Relaxed surfaces of Sr2SF2 (P-3m1)

Miller indices refer to the conventional cell with roughly a = 4.2 Å, c = 6.9 Å. A slab's termination, or an adsorbate's site, needn't be the most stable one. Unless it was free, the lattice is the bulk crystal's, which may come from another functional.

A (01-11) slab (10 F, 5 S and 10 Sr atoms), relaxed in r2SCAN:
25
Lattice="4.1631 0 0 -2.0816 7.7768 0 0 0 30.0028" pbc="T T F"
F 2.082 4.367 7.876
Sr 0 5.63 8.423
S 0 0.008 8.541
Sr 2.082 2.124 8.905
F 0 3.423 9.584
F 0 6.002 10.876
Sr 2.082 7.325 11.528
S 2.082 1.667 11.816
Sr 0 3.8 12.064
F 2.082 5.121 12.711
F 2.082 7.68 14.08
Sr 2.082 1.206 14.762
S 0 3.343 15.001
Sr 2.082 5.479 15.241
F 0 6.783 15.923
F 2.082 1.565 17.292
Sr 0 2.885 17.939
S 2.082 5.019 18.187
Sr 0 7.138 18.475
F 0 0.684 19.127
F 0 3.262 20.419
Sr 2.082 4.562 21.098
S 0 6.678 21.461
Sr 0 1.056 21.58
F 2.082 2.319 22.127

A (0001) slab (4 F, 2 S and 4 Sr atoms), relaxed in r2SCAN:
10
Lattice="4.1631 0 0 -2.0816 3.6054 0 0 0 27.5419" pbc="T T F"
F 0 2.404 7.741
Sr 2.082 1.202 8.555
S 0 0 10.329
Sr 0 2.404 12.098
F 2.082 1.202 12.95
F 0 2.404 14.592
Sr 2.082 1.202 15.444
S 0 0 17.213
Sr 0 2.404 18.987
F 2.082 1.202 19.801

A (01-12) slab (12 F, 6 S and 12 Sr atoms), relaxed in r2SCAN:
30
Lattice="4.1631 0 0 0 9.9737 0 0 0 28.7574" pbc="T T F"
Sr 2.082 2.079 7.882
F 0 3.441 7.941
S 0 0.006 8.09
F 0 6.624 8.536
Sr 2.082 7.912 8.666
Sr 0 4.745 10.115
F 2.082 6.158 10.424
S 2.082 2.615 10.677
F 2.082 9.03 10.876
Sr 0 0.51 11.098
Sr 2.082 7.291 12.691
F 0 8.758 12.886
S 0 5.207 13.123
F 0 1.655 13.367
Sr 2.082 3.128 13.593
Sr 0 9.905 15.164
F 2.082 1.404 15.39
S 2.082 7.826 15.634
F 2.082 4.275 15.872
Sr 0 5.742 16.067
Sr 2.082 2.549 17.66
F 0 4.003 17.881
S 0 0.444 18.081
F 0 6.875 18.334
Sr 2.082 8.288 18.643
Sr 0 5.121 20.091
F 2.082 6.409 20.222
S 2.082 3.053 20.667
F 2.082 9.592 20.816
Sr 0 0.98 20.875

A (01-13) slab (12 F, 6 S and 12 Sr atoms), relaxed in r2SCAN:
30
Lattice="4.1631 0 0 -2.0816 12.8245 0 0 0 26.9318" pbc="T T F"
F 0 3.467 7.797
Sr 2.082 2.052 7.985
S 0 0.055 8.548
Sr 0 10.916 9.501
F 2.082 6.358 9.647
F 2.082 9.639 9.63
Sr 0 5.033 9.768
S 2.082 3.041 10.643
Sr 0 1.065 11.433
Sr 2.082 8.053 11.546
F 0 12.419 11.459
F 0 9.518 11.553
S 0 6.103 12.522
F 0 2.654 13.435
Sr 2.082 4.167 13.382
F 2.082 12.55 13.496
Sr 0 11.037 13.55
S 2.082 9.101 14.41
F 2.082 5.686 15.379
Sr 0 7.151 15.386
Sr 0 1.315 15.499
F 2.082 2.784 15.473
S 0 12.162 16.288
Sr 2.082 10.17 17.163
F 0 5.565 17.302
F 0 8.846 17.285
Sr 2.082 4.288 17.431
S 0 2.324 18.384
Sr 2.082 0.327 18.947
F 2.082 11.736 19.135
